Relaxed crystal structures

Al3CrS6 (R3), relaxed in r2SCAN:
{"group": "R3", "cell": {"a": 6.009, "c": 16.947}, "sites": [["Al", "3a", 0, 0, 0], ["Al", "3a", 0, 0, 0.1782], ["Al", "3a", 0, 0, 0.4976], ["Cr", "3a", 0, 0, 0.8225], ["S", "9b", 0.0099, 0.3216, 0.0878], ["S", "9b", 0.0208, 0.6771, 0.5778]]}

AlCr(BO3)2 (R-3), relaxed in r2SCAN:
{"group": "R-3", "cell": {"a": 4.523, "c": 14.025}, "sites": [["Cr", "3a", 0, 0, 0], ["Al", "3b", 0, 0, 0.5], ["B", "6c", 0, 0, 0.2478], ["O", "18f", 0.2992, -0.01, 0.2477]]}

AlCrP2O2N4 (Cm), relaxed in r2SCAN:
{"group": "Cm", "cell": {"a": 12.184, "b": 2.788, "c": 5.463, "beta": 101.74}, "sites": [["P", "2a", 0.087, 0, 0.795], ["P", "2a", 0.9085, 0, 0.2248], ["Cr", "2a", 0.6574, 0, 0.3368], ["Al", "2a", 0.3409, 0, 0.6856], ["O", "2a", 0.1557, 0, 0.0714], ["O", "2a", 0.8443, 0, 0.9378], ["N", "2a", 0.1732, 0, 0.6045], ["N", "2a", 0.8287, 0, 0.429], ["N", "2a", 0.4828, 0, 0.2533], ["N", "2a", 0.5112, 0, 0.7631]]}

CrSiP2ON5 (Cm), relaxed in r2SCAN:
{"group": "Cm", "cell": {"a": 12.05, "b": 2.773, "c": 5.411, "beta": 101.53}, "sites": [["P", "2a", 0.087, 0, 0.793], ["P", "2a", 0.908, 0, 0.2128], ["Cr", "2a", 0.6578, 0, 0.3355], ["Si", "2a", 0.3394, 0, 0.6984], ["O", "2a", 0.1556, 0, 0.0703], ["N", "2a", 0.8449, 0, 0.9177], ["N", "2a", 0.1768, 0, 0.6038], ["N", "2a", 0.8312, 0, 0.4443], ["N", "2a", 0.4835, 0, 0.2568], ["N", "2a", 0.5105, 0, 0.7563]]}

AlCrP2O2N4 (P21/m), relaxed in r2SCAN:
{"group": "P2_1/m", "cell": {"a": 12.18, "b": 2.789, "c": 5.463, "beta": 101.83}, "sites": [["P", "2e", 0.8419, 0.25, 0.7892], ["P", "2e", 0.6644, 0.25, 0.2191], ["Al", "2e", 0.0904, 0.25, 0.6694], ["Cr", "2e", 0.4079, 0.25, 0.3216], ["O", "2e", 0.9061, 0.25, 0.0771], ["O", "2e", 0.595, 0.25, 0.9439], ["N", "2e", 0.9233, 0.25, 0.5892], ["N", "2e", 0.5798, 0.25, 0.4137], ["N", "2e", 0.2328, 0.25, 0.2391], ["N", "2e", 0.2601, 0.25, 0.7486]]}

AlCr(BO3)2 (C2/m), relaxed in r2SCAN:
{"group": "C2/m", "cell": {"a": 8.272, "b": 2.962, "c": 7.07, "beta": 89.98}, "sites": [["Cr", "2a", 0, 0, 0], ["Al", "2c", 0, 0, 0.5], ["B", "4i", 0.2792, 0, 0.2542], ["O", "4i", 0.1149, 0, 0.2578], ["O", "4i", 0.3627, 0, 0.0854], ["O", "4i", 0.3716, 0, 0.4166]]}

AlCrP2O2N4 (Pmc21), relaxed in r2SCAN:
{"group": "Pmc2_1", "cell": {"a": 2.789, "b": 11.928, "c": 5.463}, "sites": [["P", "2a", 0, 0.0904, 0.7555], ["P", "2b", 0.5, 0.4117, 0.0401], ["Cr", "2b", 0.5, 0.1599, 0.2659], ["Al", "2a", 0, 0.3436, 0.5305], ["O", "2a", 0, 0.1587, 0.0017], ["O", "2b", 0.5, 0.3476, 0.7824], ["N", "2a", 0, 0.1767, 0.5261], ["N", "2b", 0.5, 0.3317, 0.2797], ["N", "2a", 0, 0.4869, 0.0352], ["N", "2b", 0.5, 0.0154, 0.7568]]}

AlCrP2O2N4 (P-1), relaxed in r2SCAN:
{"group": "P-1", "cell": {"a": 6.258, "b": 5.602, "c": 5.449, "alpha": 90.05, "beta": 101.64, "gamma": 76.83}, "sites": [["P", "2i", 0.6763, 0.9542, 0.7852], ["P", "2i", 0.6789, 0.4554, 0.7854], ["Cr", "2i", 0.1805, 0.8311, 0.6713], ["Al", "2i", 0.1847, 0.3311, 0.677], ["O", "2i", 0.8114, 0.912, 0.067], ["O", "2i", 0.8104, 0.4304, 0.0688], ["N", "2i", 0.8385, 0.9104, 0.5838], ["N", "2i", 0.8473, 0.4149, 0.5905], ["N", "2i", 0.4716, 0.7566, 0.242], ["N", "2i", 0.4723, 0.2577, 0.248]]}
